Relaxed surfaces of NiRhAs (P4/nmm)

Miller indices refer to the conventional cell with roughly a = 3.5 Å, c = 6.1 Å. A slab's termination, or an adsorbate's site, needn't be the most stable one. Unless it was free, the lattice is the bulk crystal's, which may come from another functional.

A (111) slab with H added as an adsorbate (As16HNi16Rh16), relaxed in RPBE with the first 24 atoms held:
49
Lattice="2.5722 6.7318 0 -7.7165 6.7318 0 0 0 22.6494" pbc="T T F"
As -2.572 6.692 5.973
As -5.144 13.424 5.973
Rh -5.144 7.274 6.379
Rh 0 7.274 6.379
Ni -3.885 4.801 6.523
Ni -1.26 4.801 6.523
Ni 1.26 4.801 6.523
Ni -3.832 11.533 6.523
Rh 0 2.189 6.957
As -2.572 2.888 6.953
Rh -2.572 8.921 6.957
As -5.144 9.62 6.953
As -5.144 5.726 8.318
As 0 5.726 8.318
Rh -2.572 6.356 8.567
Rh -5.144 13.088 8.567
Ni -3.837 3.769 8.864
Ni -1.308 3.769 8.864
Ni 1.308 3.769 8.864
Ni -3.88 10.5 8.864
Rh -5.144 7.964 9.267
Rh 0 7.964 9.267
As 0 1.857 9.467
As -2.572 8.589 9.467
As -2.573 4.736 10.677
As -5.145 11.449 10.688
Rh -5.137 5.354 10.88
Rh -0.01 5.351 10.888
Ni -1.269 2.803 11.273
Ni -6.458 9.544 11.285
Ni -1.299 9.545 11.27
Ni -3.835 9.554 11.285
Rh -2.607 6.969 11.606
Rh 0.032 0.185 11.653
As -5.147 7.598 11.833
As 0.002 7.589 11.827
As -0.043 3.704 13.18
Rh -2.567 4.409 13.191
As -2.531 10.449 13.167
Rh -5.148 11.105 13.269
Ni -1.31 1.776 13.624
Ni -1.259 8.522 13.614
Ni -6.415 8.541 13.677
Ni -3.875 8.552 13.671
Rh -5.136 6.05 13.756
Rh -0.01 6.044 13.763
As -2.56 6.635 14.191
As -5.154 13.353 14.223
H -5.146 9.492 14.307

A (111) slab with S added as an adsorbate (As16Ni16Rh16S), relaxed in RPBE with the first 24 atoms held:
49
Lattice="2.5722 6.7318 0 -7.7165 6.7318 0 0 0 22.6494" pbc="T T F"
As -2.572 6.692 5.973
As -5.144 13.424 5.973
Rh -5.144 7.274 6.379
Rh 0 7.274 6.379
Ni -3.885 4.801 6.523
Ni -1.26 4.801 6.523
Ni 1.26 4.801 6.523
Ni -3.832 11.533 6.523
Rh 0 2.189 6.957
As -2.572 2.888 6.953
Rh -2.572 8.921 6.957
As -5.144 9.62 6.953
As -5.144 5.726 8.318
As 0 5.726 8.318
Rh -2.572 6.356 8.567
Rh -5.144 13.088 8.567
Ni -3.837 3.769 8.864
Ni -1.308 3.769 8.864
Ni 1.308 3.769 8.864
Ni -3.88 10.5 8.864
Rh -5.144 7.964 9.267
Rh 0 7.964 9.267
As 0 1.857 9.467
As -2.572 8.589 9.467
As -2.573 4.716 10.677
As -5.143 11.471 10.674
Rh 0.008 5.344 10.863
Rh -5.155 5.352 10.89
Ni -1.268 2.822 11.314
Ni -6.44 9.534 11.253
Ni -3.839 9.523 11.252
Ni -1.308 9.541 11.317
Rh -0.063 0.235 11.643
Rh -2.525 6.891 11.71
As -5.14 7.593 11.82
As -0.006 7.588 11.804
As 0.078 3.713 13.138
As -2.63 10.44 13.145
Rh -5.124 11.116 13.19
Rh -2.567 4.377 13.371
Ni -6.4 8.51 13.612
Ni -3.89 8.525 13.621
Ni -1.271 1.778 13.711
Rh 0.057 6.037 13.716
Ni -1.285 8.488 13.726
Rh -5.151 6.047 13.756
As -5.083 13.321 14.212
As -2.652 6.622 14.256
S -2.56 2.788 15.109

A (111) slab with S added as an adsorbate (As16Ni16Rh16S), relaxed in RPBE with the first 24 atoms held:
49
Lattice="2.5722 6.7318 0 -7.7165 6.7318 0 0 0 22.6494" pbc="T T F"
As -2.572 6.692 5.973
As -5.144 13.424 5.973
Rh -5.144 7.274 6.379
Rh 0 7.274 6.379
Ni -3.885 4.801 6.523
Ni -1.26 4.801 6.523
Ni 1.26 4.801 6.523
Ni -3.832 11.533 6.523
Rh 0 2.189 6.957
As -2.572 2.888 6.953
Rh -2.572 8.921 6.957
As -5.144 9.62 6.953
As -5.144 5.726 8.318
As 0 5.726 8.318
Rh -2.572 6.356 8.567
Rh -5.144 13.088 8.567
Ni -3.837 3.769 8.864
Ni -1.308 3.769 8.864
Ni 1.308 3.769 8.864
Ni -3.88 10.5 8.864
Rh -5.144 7.964 9.267
Rh 0 7.964 9.267
As 0 1.857 9.467
As -2.572 8.589 9.467
As -2.572 4.725 10.678
As -5.142 11.464 10.671
Rh -5.135 5.347 10.884
Rh 0.002 5.333 10.962
Ni -1.268 2.799 11.308
Ni -6.448 9.54 11.262
Ni -3.839 9.536 11.262
Ni -1.309 9.529 11.315
Rh -0.036 0.225 11.625
Rh -2.547 6.949 11.635
As -5.161 7.596 11.807
As -0.006 7.599 11.82
As 0.016 3.766 13.171
Rh -2.579 4.419 13.184
As -2.58 10.398 13.169
Rh -5.134 11.099 13.176
Ni -6.432 8.545 13.603
Ni -3.924 8.535 13.608
Ni -1.302 1.863 13.733
Rh -5.169 6.008 13.731
Ni -1.306 8.445 13.748
Rh 0.171 6.125 13.858
As -2.776 6.598 14.209
As -5.027 13.327 14.177
S 0.022 7.98 15.399
